Relaxed structures: Fm-3m Rh(111) on P42/mnm MgSb2O6(101)

8 cells of Rh(111) on 1 of MgSb2O6(101), with [1-21] along [010]; the film is strained by +0.1% and −3.5% in the plane and +1.1% along its normal. The learned potential PET-MAD placed the film on the substrate, for up to three pairs of terminations. DFT then relaxed up to 6 Å on each side of the interface, with the rest of the substrate held and the rest of the film rigid, and the same atoms of each slab alone.

The interface (Mg10O60Rh48Sb20), relaxed in r2SCAN+rVV10:
138
Lattice="4.6503 0 0 0 10.3565 0 0 0 48" pbc="T T F"
O 4.095 0.192 7.148
O 1.18 3.692 7.322
Mg 0.129 2.051 7.567
O 3.796 7.852 8.522
O 3.298 2.669 8.732
Sb 4.558 9.648 8.725
Sb 2.152 4.391 8.776
O 1.409 6.168 8.8
O 1.102 0.926 8.893
O 3.735 5.082 9.787
Sb 0.005 6.855 10.006
O 0.95 8.641 10.11
O 3.324 10.294 10.075
Sb 2.369 1.656 10.179
O 1.41 3.399 10.291
O 3.73 2.294 11.434
O 3.261 7.42 11.358
Mg 4.631 4.126 11.504
Mg 2.32 9.244 11.501
O 1.411 0.73 11.639
O 0.916 5.941 11.557
O 3.204 4.743 12.775
O 3.759 9.914 12.793
Sb 0 1.343 12.883
Sb 2.325 6.522 12.883
O 0.921 3.089 13.036
O 1.404 8.267 13.036
O 3.246 2.005 14.122
O 3.729 7.184 14.122
Sb 2.325 3.751 14.275
Sb 0 8.929 14.275
O 0.888 0.357 14.373
O 1.437 5.535 14.373
O 3.729 4.35 15.546
O 3.246 9.528 15.546
Mg 2.325 1.002 15.657
Mg 0 6.18 15.657
O 1.404 2.832 15.768
O 0.921 8.011 15.768
O 3.762 1.647 16.941
O 3.213 6.825 16.941
Sb 0 3.431 17.038
Sb 2.325 8.61 17.038
O 1.404 -0.001 17.191
O 0.921 5.177 17.191
O 3.246 4.093 18.277
O 3.729 9.271 18.277
Sb 0 0.661 18.43
Sb 2.325 5.839 18.43
O 0.888 2.445 18.528
O 1.437 7.623 18.528
O 3.246 1.26 19.701
O 3.729 6.438 19.701
Mg 2.325 3.09 19.812
Mg 0 8.268 19.812
O 1.404 4.92 19.923
O 0.921 10.098 19.923
O 3.762 3.735 21.096
O 3.213 8.914 21.096
Sb 2.325 0.341 21.193
Sb 0 5.519 21.193
O 1.404 2.087 21.346
O 0.921 7.265 21.346
O 3.733 1.016 22.426
O 3.26 6.182 22.442
Sb 0.008 2.761 22.615
Sb 2.325 7.918 22.556
O 0.891 4.544 22.689
O 1.441 9.703 22.672
O 3.722 8.525 23.808
Mg 4.645 0.017 23.926
O 3.248 3.355 23.886
Mg 2.336 5.166 24.014
O 0.948 1.851 24.112
O 1.423 6.992 24.06
O 3.251 0.705 25.254
O 3.724 5.804 25.348
Sb 4.619 7.532 25.253
Sb 2.332 2.512 25.441
O 0.913 9.318 25.395
O 1.349 4.204 25.588
O 3.357 8.45 26.488
Sb 2.226 10.054 26.562
O 3.674 3.09 26.72
O 1.446 1.437 26.926
O 0.753 6.755 26.868
Sb 0.015 4.768 27.032
Mg 2.4 7.241 27.632
O 3.008 5.481 27.917
O 1.704 9.124 28.221
Rh 0.694 4.551 29.672
Rh 0.682 1.986 29.841
Rh 3.017 0.726 29.928
Rh 2.977 3.265 29.878
Rh 3.012 5.83 29.895
Rh 0.626 7.155 29.945
Rh 3.007 8.515 29.939
Rh 0.673 9.777 29.898
Rh 4.537 0.702 32.033
Rh 4.531 3.293 32.03
Rh 2.191 4.581 32.046
Rh 2.201 2.002 32.072
Rh 4.535 5.861 32.071
Rh 2.2 7.164 32.071
Rh 4.509 8.461 32.066
Rh 2.194 9.767 32.128
Rh 1.404 3.292 34.249
Rh 1.398 0.714 34.256
Rh 3.724 2.004 34.27
Rh 3.737 4.583 34.255
Rh 1.41 5.878 34.262
Rh 3.729 7.172 34.257
Rh 1.405 8.474 34.283
Rh 3.733 9.768 34.262
Rh 2.938 0.703 36.473
Rh 0.613 1.998 36.473
Rh 2.938 3.292 36.473
Rh 0.613 4.587 36.473
Rh 2.938 5.881 36.473
Rh 0.613 7.176 36.473
Rh 2.938 8.47 36.473
Rh 0.613 9.765 36.473
Rh 4.47 0.697 38.655
Rh 2.145 1.991 38.655
Rh 4.47 3.286 38.655
Rh 2.145 4.58 38.655
Rh 4.47 5.875 38.655
Rh 2.145 7.169 38.655
Rh 4.47 8.464 38.655
Rh 2.145 9.758 38.655
Rh 1.359 0.698 40.824
Rh 3.684 1.993 40.824
Rh 1.359 3.287 40.824
Rh 3.684 4.582 40.824
Rh 1.359 5.876 40.824
Rh 3.684 7.171 40.824
Rh 1.359 8.465 40.824
Rh 3.684 9.76 40.824

The strained slab of Fm-3m Rh(111) alone (Rh48), relaxed in r2SCAN+rVV10:
48
Lattice="4.6503 0 0 0 10.3565 0 0 0 24" pbc="T T F"
Rh 3.03 0.69 6.537
Rh 0.704 1.985 6.537
Rh 3.03 3.28 6.537
Rh 0.705 4.574 6.537
Rh 3.029 5.869 6.537
Rh 0.705 7.163 6.537
Rh 3.03 8.458 6.537
Rh 0.704 9.752 6.538
Rh 4.555 0.691 8.707
Rh 2.23 1.985 8.707
Rh 4.555 3.28 8.707
Rh 2.23 4.574 8.707
Rh 4.555 5.869 8.707
Rh 2.23 7.163 8.707
Rh 4.555 8.458 8.707
Rh 2.23 9.752 8.707
Rh 1.433 0.691 10.898
Rh 3.758 1.985 10.898
Rh 1.433 3.28 10.898
Rh 3.758 4.574 10.898
Rh 1.433 5.869 10.898
Rh 3.758 7.163 10.898
Rh 1.433 8.458 10.898
Rh 3.758 9.752 10.898
Rh 2.968 0.691 13.11
Rh 0.643 1.986 13.11
Rh 2.968 3.28 13.11
Rh 0.643 4.575 13.11
Rh 2.968 5.87 13.11
Rh 0.643 7.164 13.11
Rh 2.968 8.459 13.11
Rh 0.643 9.753 13.11
Rh 4.5 0.685 15.291
Rh 2.174 1.979 15.291
Rh 4.5 3.274 15.291
Rh 2.174 4.569 15.291
Rh 4.5 5.863 15.291
Rh 2.174 7.158 15.291
Rh 4.5 8.452 15.291
Rh 2.174 9.747 15.291
Rh 1.389 0.686 17.46
Rh 3.714 1.981 17.46
Rh 1.389 3.275 17.46
Rh 3.714 4.57 17.46
Rh 1.389 5.864 17.46
Rh 3.714 7.159 17.46
Rh 1.389 8.454 17.46
Rh 3.714 9.748 17.46
